Relaxed structures from a DFT study of a Ga dangling bond (backed by three N) near the interface of SiO2 on the polar faces of GaN

They can include metastable forms and reference structures, such as a clean host or a free molecule. Learned potentials proposed many of the starting structures, and made any amorphous part.

A reaction's end (FGa79H6N75O73Si33, net moment 1 μB), relaxed in HSE06:
267
Lattice="11.4786 0 0 -0.4415 11.4701 0 0.483 -0.349 25.1699" pbc="T T T"
N 2.31 8.881 0.443
N 8.465 7.238 0.516
N 4.603 11.147 0.615
N 9.388 4.215 0.705
N 6.255 4.911 0.747
N 3.232 5.764 0.721
N 0.125 6.511 0.726
N 5.418 8.045 0.696
N 10.717 9.597 0.832
N 1.897 0.49 0.856
N 10.321 1.22 0.911
N 7.205 1.956 0.904
N 1.018 3.5 0.857
N 7.728 10.386 0.856
N 4.119 2.752 0.971
Ga 4.079 9.381 1.222
Ga 8.02 5.464 1.264
Ga 1.888 7.095 1.264
Ga 10.261 7.769 1.257
Ga 7.206 8.581 1.329
Ga 1.036 10.119 1.322
Ga 6.766 0.146 1.395
Ga 3.727 0.914 1.355
Ga 8.985 2.463 1.439
Ga 2.772 4.026 1.438
Ga 11.129 4.77 1.366
Ga 5.007 6.234 1.37
Ga 0.57 1.734 1.501
Ga 5.888 3.217 1.527
Ga 9.463 10.922 1.498
N 1.907 7.081 3.246
N 10.258 7.811 3.245
N 4.099 9.351 3.222
N 3.686 0.92 3.333
N 11.154 4.755 3.324
N 8.068 5.526 3.254
N 4.998 6.288 3.31
N 7.199 8.569 3.281
N 1.029 10.102 3.283
N 6.761 0.152 3.354
N 0.591 1.709 3.421
N 8.962 2.467 3.389
N 5.881 3.22 3.439
N 2.777 4.009 3.371
N 9.426 10.879 3.42
Ga 3.226 5.806 3.936
Ga 0.129 6.558 3.894
Ga 8.514 7.29 3.932
Ga 5.423 8.083 3.916
Ga 2.356 8.849 3.93
Ga 10.749 9.575 3.949
Ga 1.92 0.409 3.964
Ga 10.297 1.202 4.027
Ga 7.204 1.932 4.015
Ga 4.097 2.707 3.996
Ga 1.008 3.504 3.993
Ga 9.38 4.268 3.961
Ga 6.326 5.027 3.975
Ga 7.647 10.347 3.975
Ga 4.552 11.112 3.962
N 1.904 0.412 5.916
N 4.098 2.714 5.944
N 1.01 3.493 5.925
N 9.377 4.265 5.911
N 6.318 5.027 5.922
N 3.244 5.801 5.88
N 0.137 6.559 5.864
N 8.513 7.3 5.894
N 5.438 8.083 5.886
N 2.359 8.861 5.893
N 10.755 9.593 5.903
N 7.65 10.354 5.931
N 4.554 11.121 5.925
N 10.301 1.193 5.972
N 7.196 1.944 5.952
Ga 2.778 4.024 6.519
Ga 11.152 4.768 6.502
Ga 1.916 7.068 6.491
Ga 10.276 7.824 6.521
Ga 6.766 0.158 6.566
Ga 3.656 0.92 6.559
Ga 0.605 1.699 6.566
Ga 8.961 2.472 6.557
Ga 5.876 3.241 6.553
Ga 8.066 5.532 6.589
Ga 5.003 6.303 6.552
Ga 7.2 8.575 6.56
Ga 4.125 9.341 6.563
Ga 1.024 10.116 6.574
Ga 9.427 10.857 6.56
N 2.765 4.041 8.449
N 11.141 4.758 8.438
N 1.939 7.071 8.425
N 6.772 0.164 8.519
N 3.638 0.923 8.512
N 0.627 1.707 8.526
N 8.956 2.462 8.493
N 5.868 3.246 8.501
N 5.021 6.3 8.512
N 10.262 7.829 8.47
N 7.21 8.58 8.523
N 4.143 9.341 8.538
N 9.449 10.852 8.514
N 8.05 5.524 8.555
N 1.023 10.129 8.552
Ga 0.154 6.556 8.97
Ga 10.318 1.202 9.088
Ga 7.187 1.966 9.136
Ga 4.069 2.746 9.051
Ga 1.008 3.515 9.083
Ga 9.393 4.237 9.131
Ga 3.253 5.795 9.127
Ga 2.349 8.835 9.108
Ga 4.552 11.163 9.117
Ga 6.28 5.004 9.233
Ga 8.518 7.305 9.187
Ga 5.476 8.051 9.194
Ga 10.755 9.565 9.197
Ga 7.678 10.365 9.152
Ga 1.901 0.433 9.273
N 0.202 6.599 10.84
N 4.004 2.773 10.934
N 10.317 1.188 10.973
N 1.034 3.825 11.017
N 7.155 1.968 11.085
N 9.38 4.211 11.076
N 3.294 5.817 11.052
N 2.4 8.82 11.066
N 7.72 10.376 11.097
N 4.533 11.181 11.09
N 6.226 4.97 11.246
N 8.503 7.285 11.164
N 5.493 8.077 11.216
N 10.792 9.498 11.222
N 1.926 0.391 11.323
Ga 4.151 9.375 11.461
Ga 11.08 4.939 11.61
Ga 1.922 7.023 11.589
Ga 6.796 0.177 11.702
Ga 3.739 1.068 11.749
Ga 8.966 2.409 11.685
Ga 5.738 3.124 11.712
Ga 10.327 7.644 11.676
Ga 9.496 10.875 11.662
Ga 2.809 4.073 11.783
Ga 8.026 5.458 11.764
Ga 7.266 8.633 11.878
Ga 1.104 10.007 11.906
Ga 4.947 6.304 11.968
Ga 0.398 1.346 12.11
H 0.695 2.556 13.028
O 10.561 6.098 13.034
O 4.872 2.04 13.192
O 10.795 0.08 13.275
H 2.819 3.98 13.301
F 1.667 6.754 13.31
O 8.894 1.902 13.426
O 6.141 11.239 13.418
O 8.162 5.295 13.554
O 1.46 9.692 13.642
O 7.416 8.941 13.672
O 4.778 6.398 13.786
Si 9.58 5.574 14.24
Si 9.726 0.85 14.307
Si 6.995 10.321 14.419
Si 4.931 2.397 14.803
O 6.029 3.607 14.884
O 10.143 4.227 14.909
O 8.349 11.131 14.881
O 3.196 8.092 15.004
Si 2.341 9.456 14.956
O 3.444 10.661 14.984
Si 3.924 6.66 15.137
O 3.478 2.872 15.322
O 9.6 6.793 15.299
O 10.561 1.649 15.437
O 2.854 5.446 15.372
O 5.406 1.162 15.717
O 0.963 3.485 15.682
O 5.985 10.161 15.686
Si 10.875 3.178 15.897
Si 2.479 3.988 15.942
O 7.361 5.785 16.046
Si 4.664 11.056 15.976
Si 6.752 4.268 16.178
O 1.446 9.534 16.284
O 4.808 6.745 16.542
Si 8.492 6.9 16.457
O 7.875 3.243 16.704
O 8.14 8.473 16.67
O 10.433 9.851 16.869
O 5.607 4.395 17.318
O 10.322 3.321 17.432
O 2.595 4.043 17.532
Si 0.432 9.575 17.507
Si 8.957 9.613 17.498
O 4.195 10.81 17.501
O 8.027 10.919 17.699
Si 5.256 5.89 17.861
O 9.093 6.436 17.881
Si 8.806 3.159 18.035
O 0.483 8.161 18.316
O 0.858 10.787 18.515
O 6.585 6.371 18.709
O 8.569 1.775 18.815
Si 2.714 4.831 18.916
O 4.036 5.774 18.907
Si 4.842 -0.179 19.029
Si 7.969 0.289 19.003
O 9.322 9.165 19.017
O 8.354 4.316 19.086
Si 8.121 5.922 19.073
O 6.381 0.277 19.168
O 1.432 5.784 19.177
O 3.956 1.154 19.288
Si 0.97 7.278 19.586
Si 1.154 -0.166 20.05
O 2.847 3.64 19.98
O 3.991 10.044 20.008
O 2.258 8.011 20.23
O 1.617 1.365 20.299
Si 3.087 2.083 20.299
O 8.111 11.055 20.347
Si 9.393 10.08 20.356
O 8.595 6.573 20.465
O 10.654 11.079 20.47
O 11.221 7.113 20.654
Si 2.84 9.35 20.926
O 1.629 10.413 21.03
Si 9.756 7.342 21.293
O 9.455 8.926 21.469
O 3.933 2.185 21.67
O 5.356 0.063 22.347
O 3.23 8.924 22.451
Si 4.828 1.497 22.805
O 9.651 6.764 22.827
O 5.726 8.986 23.421
O 4.938 4.519 23.5
O 1.127 7.67 23.534
O 6.035 2.273 23.564
O 9.798 2.255 23.624
O 8.372 4.431 23.644
O 11.068 4.619 23.55
O 2.342 5.07 23.57
O 1.131 1.202 23.747
O 6.979 6.591 23.666
O 7.798 -0.224 23.823
O 4.28 6.944 23.819
Si 2.301 8.717 23.782
O 8.32 8.661 23.843
Ga 5.613 10.726 23.787
O 9.917 10.672 23.841
Ga 0.775 5.918 23.933
Si 8.531 7.077 23.948
O 1.674 10.222 23.877
O 3.709 1.057 23.962
Ga 6.61 4.029 23.963
Ga 10.865 0.913 24.106
Si 9.802 3.792 24.051
Si 3.789 5.413 24.095
Si 5.743 7.587 24.097
Si 2.326 0.298 24.269
Si 8.452 10.192 24.258
H 1.51 3.096 25.005
H 11.144 9.369 24.987
H 7.661 1.57 25.05
H 4.682 2.42 25.126
